Relaxed structures: Pnma Ni3B(010) on Im-3m W(110)

3 cells of Ni3B(010) on 10 of W(110), with [001] along [1-10]; the film is strained by +3.2% and +2.4% in the plane and −2.5% along its normal. The learned potential PET-MAD placed the film on the substrate, for up to three pairs of terminations. DFT then relaxed up to 6 Å on each side of the interface, with the rest of the substrate held and the rest of the film rigid, and the same atoms of each slab alone.

The interface (24 B, 72 Ni and 60 W atoms), relaxed in r2SCAN+rVV10:
156
Lattice="-3.6475 2.5792 0 -9.1188 -12.8959 0 0 0 38.4" pbc="T T F"
W -10.942 -11.604 7.061
W -8.206 -11.604 7.061
W -9.118 -9.024 7.061
W -6.382 -9.024 7.061
W -7.294 -6.445 7.061
W -4.559 -6.445 7.061
W -5.47 -3.866 7.061
W -2.735 -3.866 7.061
W -3.647 -1.287 7.061
W -0.911 -1.287 7.061
W -9.118 -12.895 9.212
W -10.03 -10.315 9.212
W -7.294 -10.315 9.212
W -8.206 -7.736 9.212
W -5.47 -7.736 9.212
W -6.382 -5.157 9.212
W -3.646 -5.157 9.212
W -4.558 -2.578 9.212
W -1.822 -2.578 9.212
W -2.734 0.001 9.212
W -8.207 -11.606 11.44
W -9.119 -9.027 11.44
W -6.383 -9.027 11.44
W -7.295 -6.448 11.44
W -4.559 -6.448 11.44
W -5.471 -3.869 11.44
W -2.736 -3.869 11.44
W -3.647 -1.29 11.44
W -0.912 -1.29 11.44
W -1.824 1.29 11.44
W -10.039 -10.316 13.673
W -7.304 -10.31 13.673
W -8.213 -7.733 13.677
W -5.477 -7.735 13.684
W -6.384 -5.163 13.678
W -7.291 -2.586 13.673
W -4.551 -2.585 13.673
W -5.465 -0.004 13.677
W -2.732 -0.004 13.684
W -0.004 -0.003 13.678
W -8.224 -11.6 15.901
W -9.143 -9.011 15.89
W -6.396 -9.013 15.92
W -7.309 -6.442 15.935
W -8.208 -3.883 15.917
W -5.46 -3.882 15.9
W -6.361 -1.307 15.889
W -3.63 -1.297 15.92
W -4.55 1.279 15.935
W -1.837 1.284 15.918
W -10.054 -10.289 18.087
W -7.349 -10.264 18.119
W -8.256 -7.765 18.117
W -7.262 -2.592 18.086
W -4.492 -2.612 18.119
W -5.482 -0.056 18.117
W -5.504 -7.689 18.213
W -6.368 -5.18 18.15
W -2.68 -0.015 18.213
W -0.027 0.006 18.15
Ni -11.383 -10.844 20.077
Ni -9.951 -8.636 20.074
Ni -8.262 -6.474 20.097
Ni -7.347 -4.03 20.077
Ni -5.742 -1.943 20.073
Ni -4.264 0.38 20.094
Ni -8.771 -10.751 20.316
Ni -4.485 -4.116 20.314
Ni -7.03 -8.661 20.397
Ni -3.093 -1.772 20.396
Ni -5.975 -6.137 20.512
Ni -1.059 0.067 20.513
B -10.284 -11.242 21.84
B -7.329 -10.145 21.779
B -4.441 -5.703 21.838
B -4.391 -2.552 21.777
B -7.238 -6.927 21.872
B -1.388 -1.389 21.87
Ni -11.359 -9.524 21.982
Ni -8.975 -7.87 21.996
Ni -8.45 -5.131 22.015
Ni -6.111 -3.564 21.983
Ni -5.341 -0.764 21.991
Ni -2.937 0.642 22.014
Ni -9.017 -10.161 22.916
Ni -3.843 -4.147 22.915
Ni -6.851 -8.567 22.992
Ni -6.071 -5.786 23.02
Ni -3.061 -1.576 22.99
Ni -0.7 0.087 23.022
Ni -11.215 -10.916 23.879
Ni -10.455 -8.264 23.857
Ni -8.209 -6.617 23.88
Ni -7.472 -3.894 23.879
Ni -5.222 -2.288 23.855
Ni -4.421 0.372 23.88
Ni -8.902 -11.586 25.033
B -9.995 -9.855 25.033
Ni -8.267 -8.809 25.032
Ni -5.862 -7.288 25.033
B -9.915 -6.694 25.032
B -6.955 -5.556 25.033
Ni -5.227 -4.511 25.032
Ni -2.822 -2.989 25.033
B -6.875 -2.395 25.032
B -3.916 -1.257 25.033
Ni -2.188 -0.212 25.032
B -3.835 1.903 25.032
Ni -11.274 -10.883 26.237
Ni -10.456 -8.24 26.239
Ni -8.234 -6.585 26.237
Ni -7.416 -3.942 26.239
Ni -5.195 -2.286 26.237
Ni -4.377 0.357 26.239
Ni -9.06 -10.141 27.017
Ni -6.837 -8.486 27.016
Ni -6.021 -5.842 27.017
Ni -3.798 -4.187 27.016
Ni -2.981 -1.543 27.017
Ni -0.758 0.112 27.016
B -10.351 -11.164 28.198
B -7.377 -10.043 28.201
B -7.312 -6.866 28.198
B -4.338 -5.744 28.201
B -4.272 -2.567 28.198
B -1.298 -1.445 28.201
Ni -11.418 -9.436 28.252
Ni -9.04 -7.896 28.251
Ni -8.379 -5.138 28.252
Ni -6 -3.597 28.251
Ni -5.339 -0.839 28.252
Ni -2.96 0.702 28.251
Ni -9.076 -10.143 29.38
Ni -6.839 -8.498 29.38
Ni -6.036 -5.845 29.38
Ni -3.799 -4.2 29.38
Ni -2.997 -1.546 29.38
Ni -0.76 0.099 29.38
Ni -11.27 -10.923 30.346
Ni -10.493 -8.25 30.345
Ni -8.23 -6.624 30.346
Ni -7.454 -3.952 30.345
Ni -5.191 -2.325 30.346
Ni -4.414 0.347 30.345
B -9.91 -9.888 31.216
B -9.969 -6.623 31.215
B -6.87 -5.59 31.216
B -6.93 -2.325 31.215
B -3.831 -1.291 31.216
B -3.89 1.974 31.215
Ni -8.946 -11.602 31.346
Ni -8.259 -8.861 31.344
Ni -5.907 -7.303 31.346
Ni -5.219 -4.562 31.344
Ni -2.867 -3.005 31.346
Ni -2.179 -0.264 31.344

The strained slab of Pnma Ni3B(010) alone (24 B and 72 Ni atoms), relaxed in r2SCAN+rVV10:
96
Lattice="-3.6475 2.5792 0 -9.1188 -12.8959 0 0 0 25.6" pbc="T T F"
Ni -11.314 -10.876 7.14
Ni -10.439 -8.282 7.141
Ni -8.271 -6.582 7.139
Ni -7.395 -3.977 7.14
Ni -5.238 -2.282 7.141
Ni -4.359 0.319 7.141
Ni -9.05 -10.17 7.714
Ni -6.873 -8.489 7.715
Ni -6.01 -5.87 7.714
Ni -3.838 -4.186 7.715
Ni -2.974 -1.573 7.714
Ni -0.797 0.111 7.714
B -10.336 -11.181 8.916
B -7.4 -10.035 8.917
B -7.295 -6.883 8.915
B -4.359 -5.736 8.917
B -4.258 -2.583 8.917
B -1.321 -1.436 8.916
Ni -11.494 -9.438 8.978
Ni -9.019 -7.96 8.976
Ni -8.451 -5.139 8.975
Ni -5.979 -3.663 8.979
Ni -5.414 -0.84 8.977
Ni -2.94 0.637 8.976
Ni -9.082 -10.158 10.151
Ni -6.854 -8.51 10.152
Ni -6.042 -5.861 10.151
Ni -3.814 -4.213 10.152
Ni -3.003 -1.56 10.151
Ni -0.776 0.086 10.152
Ni -11.284 -10.9 10.922
Ni -10.468 -8.255 10.922
Ni -8.245 -6.6 10.922
Ni -7.429 -3.958 10.922
Ni -5.204 -2.302 10.922
Ni -4.389 0.342 10.922
Ni -8.91 -11.603 12.121
B -10.003 -9.871 12.121
Ni -8.276 -8.826 12.12
Ni -5.871 -7.305 12.121
B -9.923 -6.711 12.12
B -6.964 -5.573 12.121
Ni -5.236 -4.527 12.12
Ni -2.831 -3.006 12.121
B -6.883 -2.412 12.12
B -3.924 -1.274 12.121
Ni -2.196 -0.229 12.12
B -3.844 1.887 12.12
Ni -11.283 -10.9 13.325
Ni -10.464 -8.257 13.327
Ni -8.243 -6.601 13.325
Ni -7.425 -3.958 13.327
Ni -5.203 -2.303 13.325
Ni -4.385 0.34 13.327
Ni -9.069 -10.157 14.105
Ni -6.846 -8.502 14.104
Ni -6.029 -5.859 14.105
Ni -3.806 -4.204 14.104
Ni -2.99 -1.56 14.105
Ni -0.767 0.095 14.104
B -10.36 -11.181 15.286
B -7.386 -10.059 15.289
Ni -11.427 -9.453 15.34
Ni -9.048 -7.912 15.339
B -7.32 -6.882 15.286
B -4.346 -5.761 15.289
Ni -8.387 -5.154 15.34
Ni -6.009 -3.614 15.339
B -4.281 -2.584 15.286
B -1.306 -1.462 15.289
Ni -5.348 -0.856 15.34
Ni -2.969 0.685 15.339
Ni -9.084 -10.16 16.469
Ni -6.848 -8.515 16.468
Ni -6.045 -5.861 16.469
Ni -3.808 -4.216 16.468
Ni -3.005 -1.563 16.469
Ni -0.768 0.082 16.468
Ni -11.278 -10.939 17.434
Ni -10.502 -8.267 17.433
Ni -8.239 -6.641 17.434
Ni -7.462 -3.968 17.433
Ni -5.199 -2.342 17.434
Ni -4.423 0.33 17.433
B -9.918 -9.905 18.304
B -9.978 -6.64 18.304
B -6.879 -5.606 18.304
B -6.938 -2.341 18.304
B -3.839 -1.308 18.304
B -3.899 1.957 18.304
Ni -8.955 -11.619 18.434
Ni -8.267 -8.878 18.432
Ni -5.915 -7.32 18.434
Ni -5.228 -4.579 18.432
Ni -2.876 -3.021 18.434
Ni -2.188 -0.28 18.432

The interface (24 B, 72 Ni and 60 W atoms), relaxed in r2SCAN+rVV10:
156
Lattice="-3.6475 2.5792 0 -9.1188 -12.8959 0 0 0 38.4" pbc="T T F"
W -10.942 -11.604 7.053
W -8.206 -11.604 7.053
W -9.118 -9.024 7.053
W -6.382 -9.024 7.053
W -7.294 -6.445 7.053
W -4.559 -6.445 7.053
W -5.47 -3.866 7.053
W -2.735 -3.866 7.053
W -3.647 -1.287 7.053
W -0.911 -1.287 7.053
W -9.118 -12.895 9.204
W -10.03 -10.315 9.204
W -7.294 -10.315 9.204
W -8.206 -7.736 9.204
W -5.47 -7.736 9.204
W -6.382 -5.157 9.204
W -3.646 -5.157 9.204
W -4.558 -2.578 9.204
W -1.822 -2.578 9.204
W -2.734 0.001 9.204
W -8.207 -11.606 11.432
W -9.119 -9.027 11.432
W -6.383 -9.027 11.432
W -7.295 -6.448 11.432
W -4.559 -6.448 11.432
W -5.471 -3.869 11.432
W -2.736 -3.869 11.432
W -3.647 -1.29 11.432
W -0.912 -1.29 11.432
W -1.824 1.29 11.432
W -10.038 -10.315 13.656
W -7.298 -10.312 13.655
W -8.208 -7.733 13.663
W -5.469 -7.733 13.683
W -6.383 -5.158 13.683
W -3.652 -5.159 13.681
W -4.564 -2.578 13.666
W -1.83 -2.576 13.668
W -2.741 0.003 13.664
W -0.007 0.002 13.665
W -8.223 -11.612 15.885
W -9.139 -9.023 15.851
W -6.392 -9.027 15.897
W -7.299 -6.464 15.933
W -5.474 -3.867 15.904
W -2.745 -3.858 15.899
W -3.649 -1.262 15.873
W -0.905 -1.268 15.912
W -1.834 1.29 15.91
W -8.205 -3.884 15.953
W -10.032 -10.3 18.028
W -4.508 -2.485 18.031
W -7.351 -10.31 18.116
W -8.307 -7.841 18.061
W -6.354 -5.19 18.095
W -1.811 -2.482 18.095
W -2.732 0.027 18.147
W -7.29 -2.598 18.21
W -9.096 -12.846 18.277
W -9.154 -5.234 18.268
B -8.813 -10.93 19.942
B -9.606 -7.043 19.938
Ni -10.788 -11.598 20.028
Ni -7.541 -6.91 20.038
B -5.575 -6.299 19.974
B -3.202 -2.342 19.962
B -3.693 1.135 20.025
Ni -4.881 -3.511 20.131
Ni -4.33 -0.738 20.118
Ni -10.256 -9.012 20.161
Ni -7.269 -4.51 20.225
B -6.728 -2.669 20.39
Ni -7.771 -9.451 20.808
Ni -1.839 -1.17 20.837
Ni -12.393 -9.983 21.068
Ni -5.664 -7.99 21.137
Ni -2.647 -3.699 21.354
Ni -4.824 -5.388 21.471
Ni -9.133 -7.719 21.934
Ni -9.912 -10.503 21.99
Ni -3.165 0.675 21.96
Ni -7.024 -6.09 22.14
Ni -3.999 -1.878 22.095
Ni -6.186 -3.442 22.176
Ni -11.307 -8.569 23.02
B -11.68 -10.595 23.102
Ni -0.934 0.154 23.133
B -8.775 -9.4 23.188
Ni -7.04 -8.403 23.154
B -8.707 -6.255 23.247
B -2.703 -0.831 23.235
Ni -5.213 0.091 23.198
B -5.746 -5.107 23.341
Ni -8.296 -4.302 23.281
Ni -4.028 -4.019 23.326
B -5.655 -1.898 23.317
Ni -10.067 -10.43 24.386
Ni -9.252 -7.814 24.389
Ni -3.117 0.821 24.393
Ni -7.032 -6.174 24.485
Ni -6.209 -3.491 24.509
Ni -3.974 -1.803 24.473
Ni -12.313 -9.759 25.204
Ni -7.849 -9.695 25.205
Ni -9.274 -5.461 25.204
Ni -4.81 -5.396 25.205
Ni -6.234 -1.162 25.204
Ni -1.77 -1.098 25.205
B -9.129 -10.723 26.41
Ni -10.223 -8.991 26.41
Ni -7.815 -7.473 26.41
B -9.815 -7.008 26.41
B -6.09 -6.424 26.41
Ni -7.183 -4.692 26.41
Ni -4.776 -3.174 26.41
B -6.776 -2.71 26.41
B -3.05 -2.126 26.41
Ni -4.143 -0.393 26.41
Ni -1.736 1.125 26.41
B -3.736 1.589 26.41
Ni -12.306 -9.762 27.607
Ni -7.85 -9.69 27.606
Ni -9.267 -5.464 27.607
Ni -4.811 -5.392 27.606
Ni -6.227 -1.165 27.607
Ni -1.771 -1.093 27.606
Ni -10.053 -10.448 28.375
Ni -9.249 -7.794 28.375
Ni -7.013 -6.15 28.375
Ni -6.21 -3.496 28.375
Ni -3.974 -1.851 28.375
Ni -3.17 0.803 28.375
Ni -11.3 -8.582 29.546
Ni -7.076 -8.346 29.545
Ni -8.26 -4.283 29.546
Ni -4.037 -4.047 29.545
Ni -5.221 0.016 29.546
Ni -0.997 0.252 29.545
B -11.736 -10.568 29.594
B -8.805 -9.416 29.596
B -8.696 -6.269 29.594
B -5.766 -5.118 29.596
B -5.657 -1.971 29.594
B -2.726 -0.819 29.596
Ni -10.084 -10.429 30.813
Ni -9.225 -7.811 30.812
Ni -7.045 -6.131 30.813
Ni -6.185 -3.512 30.812
Ni -4.005 -1.832 30.813
Ni -3.145 0.787 30.812
Ni -12.341 -9.74 31.364
Ni -7.825 -9.711 31.365
Ni -9.302 -5.441 31.364
Ni -4.786 -5.412 31.365
Ni -6.262 -1.143 31.364
Ni -1.746 -1.114 31.365

The strained slab of Pnma Ni3B(010) alone (24 B and 72 Ni atoms), relaxed in r2SCAN+rVV10:
96
Lattice="-3.6475 2.5792 0 -9.1188 -12.8959 0 0 0 25.6" pbc="T T F"
Ni -10.226 -8.967 7.182
Ni -7.848 -7.424 7.182
Ni -7.187 -4.668 7.183
Ni -4.809 -3.126 7.182
Ni -4.147 -0.369 7.182
Ni -1.769 1.173 7.182
B -9.235 -10.665 7.272
B -9.78 -7.056 7.272
B -6.196 -6.367 7.272
B -6.741 -2.758 7.272
B -3.156 -2.068 7.272
B -3.701 1.541 7.272
Ni -12.299 -9.728 8.164
Ni -7.874 -9.633 8.164
Ni -9.26 -5.429 8.164
Ni -4.835 -5.334 8.165
Ni -6.22 -1.13 8.164
Ni -1.795 -1.035 8.164
Ni -10.061 -10.417 9.132
Ni -9.27 -7.752 9.132
Ni -7.022 -6.119 9.132
Ni -6.231 -3.453 9.132
Ni -3.982 -1.819 9.132
Ni -3.191 0.845 9.132
B -11.761 -10.512 10.311
B -8.794 -9.387 10.312
Ni -11.357 -8.532 10.252
Ni -7.061 -8.346 10.252
B -8.722 -6.214 10.312
B -5.754 -5.088 10.312
Ni -8.318 -4.233 10.252
Ni -4.021 -4.047 10.252
B -5.682 -1.915 10.312
B -2.715 -0.789 10.312
Ni -5.278 0.066 10.252
Ni -0.982 0.251 10.252
Ni -10.084 -10.413 11.509
Ni -9.258 -7.772 11.51
Ni -7.045 -6.114 11.509
Ni -6.219 -3.473 11.51
Ni -4.005 -1.816 11.509
Ni -3.179 0.826 11.51
Ni -12.336 -9.737 12.264
Ni -7.872 -9.673 12.264
Ni -9.296 -5.438 12.264
Ni -4.833 -5.374 12.264
Ni -6.257 -1.14 12.264
Ni -1.793 -1.076 12.264
B -9.152 -10.701 13.469
Ni -10.245 -8.968 13.469
Ni -7.838 -7.45 13.47
B -9.838 -6.986 13.47
B -6.113 -6.402 13.469
Ni -7.206 -4.669 13.469
Ni -4.798 -3.152 13.47
B -6.798 -2.687 13.47
B -3.073 -2.103 13.469
Ni -4.166 -0.371 13.469
Ni -1.759 1.147 13.47
B -3.759 1.612 13.47
Ni -12.329 -9.74 14.666
Ni -7.873 -9.668 14.666
Ni -9.29 -5.441 14.666
Ni -4.834 -5.369 14.666
Ni -6.25 -1.143 14.666
Ni -1.794 -1.071 14.666
Ni -10.076 -10.426 15.435
Ni -9.272 -7.772 15.435
Ni -7.036 -6.127 15.435
Ni -6.233 -3.473 15.435
Ni -3.997 -1.829 15.435
Ni -3.193 0.825 15.435
Ni -11.323 -8.559 16.606
Ni -7.099 -8.323 16.604
Ni -8.283 -4.26 16.606
Ni -4.06 -4.024 16.604
Ni -5.243 0.038 16.606
Ni -1.02 0.274 16.604
B -11.759 -10.546 16.654
B -8.828 -9.394 16.656
B -8.719 -6.247 16.654
B -5.789 -5.095 16.656
B -5.679 -1.948 16.654
B -2.749 -0.797 16.656
Ni -10.107 -10.407 17.872
Ni -9.247 -7.788 17.872
Ni -7.067 -6.108 17.872
Ni -6.208 -3.49 17.872
Ni -4.028 -1.81 17.872
Ni -3.168 0.809 17.872
Ni -8.717 -12.297 18.424
Ni -7.848 -9.688 18.425
Ni -5.677 -7.998 18.424
Ni -4.809 -5.39 18.425
Ni -2.638 -3.699 18.424
Ni -1.769 -1.091 18.425

The interface (24 B, 72 Ni and 60 W atoms), relaxed in r2SCAN+rVV10:
156
Lattice="-3.6475 2.5792 0 -9.1188 -12.8959 0 0 0 38.4" pbc="T T F"
W -10.942 -11.604 6.948
W -8.206 -11.604 6.948
W -9.118 -9.024 6.948
W -6.382 -9.024 6.948
W -7.294 -6.445 6.948
W -4.559 -6.445 6.948
W -5.47 -3.866 6.948
W -2.735 -3.866 6.948
W -3.647 -1.287 6.948
W -0.911 -1.287 6.948
W -9.118 -12.895 9.099
W -10.03 -10.315 9.099
W -7.294 -10.315 9.099
W -8.206 -7.736 9.099
W -5.47 -7.736 9.099
W -6.382 -5.157 9.099
W -3.646 -5.157 9.099
W -4.558 -2.578 9.099
W -1.822 -2.578 9.099
W -2.734 0.001 9.099
W -8.207 -11.606 11.327
W -9.119 -9.027 11.327
W -6.383 -9.027 11.327
W -7.295 -6.448 11.327
W -4.559 -6.448 11.327
W -5.471 -3.869 11.327
W -2.736 -3.869 11.327
W -3.647 -1.29 11.327
W -0.912 -1.29 11.327
W -1.824 1.29 11.327
W -10.037 -10.317 13.557
W -7.3 -10.311 13.557
W -8.21 -7.734 13.567
W -5.475 -7.739 13.574
W -6.386 -5.167 13.56
W -7.293 -2.585 13.557
W -4.551 -2.582 13.557
W -5.466 -0.003 13.567
W -2.736 -0.004 13.574
W -0.006 -0.006 13.56
W -8.214 -11.608 15.761
W -9.136 -9.01 15.773
W -6.386 -9.01 15.825
W -7.307 -6.457 15.844
W -8.206 -3.889 15.794
W -5.469 -3.877 15.761
W -6.361 -1.301 15.773
W -3.629 -1.288 15.825
W -4.563 1.275 15.844
W -1.841 1.283 15.794
W -10.015 -10.317 17.947
W -3.652 -5.145 17.948
W -4.496 -2.61 17.949
W -7.344 -10.268 17.95
W -6.354 -5.185 17.975
W -0.033 0.017 17.976
W -8.263 -7.78 18.094
W -5.492 -0.068 18.094
W -5.478 -7.702 18.177
W -2.698 0.005 18.177
Ni -11.387 -10.741 19.895
Ni -10.139 -8.674 19.914
Ni -7.239 -4.002 19.895
Ni -5.707 -2.136 19.914
Ni -7.646 -6.438 19.988
Ni -4.43 0.96 19.987
Ni -8.548 -10.194 20.291
Ni -6.593 -8.768 20.295
Ni -4.022 -3.721 20.29
Ni -3.33 -1.403 20.295
Ni -9.81 -12.274 20.508
Ni -5.563 -5.604 20.506
B -8.487 -8.117 20.876
B -8.752 -4.955 20.876
B -5.732 -0.393 20.875
B -2.664 0.411 20.876
B -11.608 -9.272 21.191
B -5.78 -3.721 21.19
Ni -11.475 -10.972 22.198
Ni -10.298 -8.204 22.17
Ni -8.468 -6.532 22.174
Ni -7.428 -4.158 22.198
Ni -5.214 -2.13 22.17
Ni -4.246 0.153 22.174
Ni -8.048 -8.904 22.72
Ni -6.126 -7.092 22.669
Ni -2.975 -2.82 22.719
Ni -1.905 -0.405 22.67
Ni -9.03 -11.447 22.8
Ni -5.045 -4.594 22.8
B -10.706 -11.725 24.003
B -7.744 -10.538 24.041
Ni -10.272 -9.708 24.047
B -7.694 -7.384 24.015
B -4.747 -6.267 24.004
B -4.616 -3.079 24.041
Ni -6.639 -2.604 24.05
B -1.658 -1.98 24.015
Ni -9.704 -6.868 24.125
Ni -7.226 -5.425 24.117
Ni -4.15 -1.124 24.123
Ni -3.615 1.694 24.12
Ni -9.03 -11.581 25.221
Ni -8.212 -8.938 25.223
Ni -5.991 -7.282 25.221
Ni -5.173 -4.639 25.223
Ni -2.951 -2.984 25.221
Ni -2.133 -0.34 25.223
Ni -11.281 -10.902 26
Ni -10.464 -8.259 26.001
Ni -8.241 -6.604 26
Ni -7.425 -3.96 26.001
Ni -5.201 -2.305 26
Ni -4.385 0.338 26.001
Ni -9.198 -10.127 27.181
B -11.74 -9.284 27.2
Ni -6.78 -8.613 27.18
B -8.786 -8.15 27.199
Ni -6.159 -5.829 27.181
B -8.701 -4.985 27.2
Ni -3.74 -4.314 27.18
B -5.746 -3.851 27.199
Ni -3.119 -1.53 27.181
B -5.661 -0.687 27.2
Ni -0.701 -0.016 27.18
B -2.707 0.448 27.199
Ni -11.282 -10.904 28.41
Ni -10.463 -8.256 28.411
Ni -8.242 -6.605 28.41
Ni -7.424 -3.957 28.411
Ni -5.203 -2.307 28.41
Ni -4.384 0.341 28.411
Ni -9.026 -11.592 29.129
Ni -8.22 -8.943 29.131
Ni -5.986 -7.294 29.129
Ni -5.18 -4.644 29.131
Ni -2.947 -2.995 29.129
Ni -2.141 -0.346 29.131
B -10.69 -11.695 30.339
B -7.762 -10.54 30.343
B -7.65 -7.396 30.339
B -4.722 -6.242 30.343
B -4.611 -3.098 30.339
B -1.683 -1.943 30.343
Ni -10.349 -9.683 30.43
Ni -9.628 -6.968 30.427
Ni -7.31 -5.385 30.43
Ni -6.588 -2.669 30.427
Ni -4.27 -1.086 30.43
Ni -3.549 1.629 30.427
Ni -9.066 -11.55 31.457
Ni -8.17 -8.957 31.458
Ni -6.026 -7.251 31.457
Ni -5.13 -4.658 31.458
Ni -2.986 -2.953 31.457
Ni -2.09 -0.359 31.458

The strained slab of Pnma Ni3B(010) alone (24 B and 72 Ni atoms), relaxed in r2SCAN+rVV10:
96
Lattice="-3.6475 2.5792 0 -9.1188 -12.8959 0 0 0 25.6" pbc="T T F"
Ni -11.324 -10.888 6.941
Ni -10.441 -8.289 6.941
Ni -8.284 -6.589 6.941
Ni -7.401 -3.99 6.941
Ni -5.244 -2.291 6.941
Ni -4.361 0.308 6.941
Ni -9.15 -10.167 7.985
B -11.747 -9.302 8.048
Ni -6.837 -8.578 7.985
B -8.803 -8.16 8.047
Ni -6.111 -5.868 7.985
B -8.708 -5.003 8.048
Ni -3.798 -4.28 7.985
B -5.764 -3.861 8.047
Ni -3.071 -1.569 7.985
B -5.668 -0.704 8.048
Ni -0.758 0.019 7.985
B -2.724 0.438 8.047
Ni -11.288 -10.9 9.272
Ni -10.463 -8.259 9.272
Ni -8.248 -6.602 9.272
Ni -7.423 -3.96 9.272
Ni -5.209 -2.303 9.272
Ni -4.384 0.339 9.272
Ni -9.029 -11.578 9.997
Ni -8.207 -8.936 9.998
Ni -5.99 -7.279 9.997
Ni -5.168 -4.637 9.998
Ni -2.95 -2.981 9.997
Ni -2.128 -0.339 9.998
B -10.708 -11.693 11.211
B -7.755 -10.556 11.211
Ni -10.285 -9.709 11.222
B -7.668 -7.395 11.211
Ni -9.674 -6.917 11.224
B -4.716 -6.258 11.211
Ni -7.245 -5.41 11.222
B -4.629 -3.096 11.211
Ni -6.634 -2.618 11.224
B -1.676 -1.959 11.211
Ni -4.206 -1.112 11.222
Ni -3.595 1.681 11.224
Ni -9.031 -11.583 12.411
Ni -8.213 -8.94 12.412
Ni -5.992 -7.285 12.411
Ni -5.173 -4.641 12.412
Ni -2.952 -2.986 12.411
Ni -2.134 -0.343 12.412
Ni -11.281 -10.905 13.189
Ni -10.465 -8.261 13.19
Ni -8.242 -6.606 13.189
Ni -7.426 -3.963 13.19
Ni -5.202 -2.308 13.189
Ni -4.386 0.336 13.19
Ni -9.199 -10.13 14.371
B -11.741 -9.286 14.389
Ni -6.781 -8.616 14.37
B -8.787 -8.152 14.388
Ni -6.159 -5.831 14.371
B -8.702 -4.988 14.389
Ni -3.741 -4.317 14.37
B -5.747 -3.853 14.388
Ni -3.12 -1.532 14.371
B -5.662 -0.689 14.389
Ni -0.702 -0.018 14.37
B -2.707 0.445 14.388
Ni -11.283 -10.906 15.6
Ni -10.464 -8.258 15.6
Ni -8.243 -6.608 15.6
Ni -7.425 -3.96 15.6
Ni -5.204 -2.309 15.6
Ni -4.385 0.339 15.6
Ni -9.027 -11.595 16.319
Ni -8.221 -8.945 16.32
Ni -5.987 -7.296 16.319
Ni -5.181 -4.647 16.32
Ni -2.948 -2.998 16.319
Ni -2.142 -0.348 16.32
B -10.691 -11.697 17.528
B -7.763 -10.543 17.533
B -7.651 -7.399 17.528
B -4.723 -6.244 17.533
B -4.612 -3.1 17.528
B -1.684 -1.945 17.533
Ni -10.35 -9.686 17.619
Ni -9.629 -6.971 17.617
Ni -7.311 -5.387 17.619
Ni -6.589 -2.672 17.617
Ni -4.271 -1.088 17.619
Ni -3.55 1.627 17.617
Ni -9.066 -11.552 18.646
Ni -8.17 -8.959 18.647
Ni -6.027 -7.254 18.646
Ni -5.131 -4.66 18.647
Ni -2.987 -2.955 18.646
Ni -2.091 -0.362 18.647
